Relaxed crystal structures

KHfF5 (Cmce), relaxed in r2SCAN:
{"group": "Cmce", "cell": {"a": 12.926, "b": 7.895, "c": 7.89}, "sites": [["K", "8d", 0.2028, 0, 0], ["Hf", "8f", 0, 0.1629, 0.3391], ["F", "8d", 0.4089, 0, 0], ["F", "8f", 0, 0.062, 0.7916], ["F", "8f", 0, 0.2093, 0.066], ["F", "16g", 0.1485, 0.2183, 0.2936]]}

NaHfF5 (C2/c), relaxed in r2SCAN:
{"group": "C2/c", "cell": {"a": 9.254, "b": 6.805, "c": 8.109, "beta": 116.22}, "sites": [["Na", "4e", 0, 0.5085, 0.25], ["Hf", "4a", 0, 0, 0], ["F", "4e", 0, 0.9425, 0.25], ["F", "8f", 0.0192, 0.7135, 0.9726], ["F", "8f", 0.7642, 0.9719, 0.8771]]}

LuMgF5 (C2/c), relaxed in r2SCAN:
{"group": "C2/c", "cell": {"a": 8.814, "b": 6.459, "c": 7.349, "beta": 114.42}, "sites": [["Lu", "4e", 0, 0.5567, 0.25], ["Mg", "4a", 0, 0, 0], ["F", "4e", 0, 0.8973, 0.25], ["F", "8f", 0.0108, 0.6897, 0.963], ["F", "8f", 0.7593, 0.973, 0.8747]]}

CsHfF5 (Pnma), relaxed in r2SCAN:
{"group": "Pnma", "cell": {"a": 10.853, "b": 6.055, "c": 8.238}, "sites": [["Cs", "4c", 0.3113, 0.75, 0.1463], ["Hf", "4c", 0.0454, 0.25, 0.167], ["F", "4a", 0, 0, 0], ["F", "8d", 0.0844, 0.0161, 0.321], ["F", "4c", 0.8653, 0.25, 0.198], ["F", "4c", 0.1985, 0.25, 0.0403]]}

LuBeF5 (Pnma), relaxed in r2SCAN:
{"group": "Pnma", "cell": {"a": 12.027, "b": 5.706, "c": 7.167}, "sites": [["Lu", "4c", 0.0696, 0.25, 0.1856], ["Be", "4c", 0.3457, 0.25, 0.9745], ["F", "4a", 0, 0, 0], ["F", "4c", 0.2229, 0.25, 0.0379], ["F", "4c", 0.4227, 0.25, 0.1478], ["F", "8d", 0.1308, 0.5277, 0.3568]]}

LuBeF5 (Pnma), relaxed in r2SCAN:
{"group": "Pnma", "cell": {"a": 7.086, "b": 6.775, "c": 8.532}, "sites": [["Lu", "4c", 0.8191, 0.25, 0.3112], ["Be", "4c", 0.0802, 0.25, 0.5882], ["F", "4c", 0.1409, 0.25, 0.4061], ["F", "4c", 0.0269, 0.25, 0.1282], ["F", "4c", 0.8643, 0.25, 0.5635], ["F", "8d", 0.151, 0.0619, 0.6674]]}

LuMgF5 (Pmma), relaxed in r2SCAN:
{"group": "Pmma", "cell": {"a": 7.328, "b": 4.074, "c": 6.467}, "sites": [["Lu", "2e", 0.25, 0, 0.0621], ["Mg", "2c", 0, 0, 0.5], ["F", "2e", 0.25, 0, 0.3964], ["F", "4i", 0.5419, 0, 0.1873], ["F", "2f", 0.25, 0.5, 0.0148], ["F", "2d", 0, 0.5, 0.5]]}

LuMgF5 (P212121), relaxed in r2SCAN:
{"group": "P2_12_12_1", "cell": {"a": 11.08, "b": 6.41, "c": 4.396}, "sites": [["Lu", "4a", 0.0898, 0.6111, 0.1764], ["Mg", "4a", 0.1545, 0.1167, 0.6958], ["F", "4a", 0.3006, 0.1321, 0.4337], ["F", "4a", 0.0863, 0.2972, 0.3687], ["F", "4a", -0.0184, 0.1106, 0.821], ["F", "4a", 0.222, 0.3772, 0.8821], ["F", "4a", 0.0863, 0.9218, 0.3981]]}
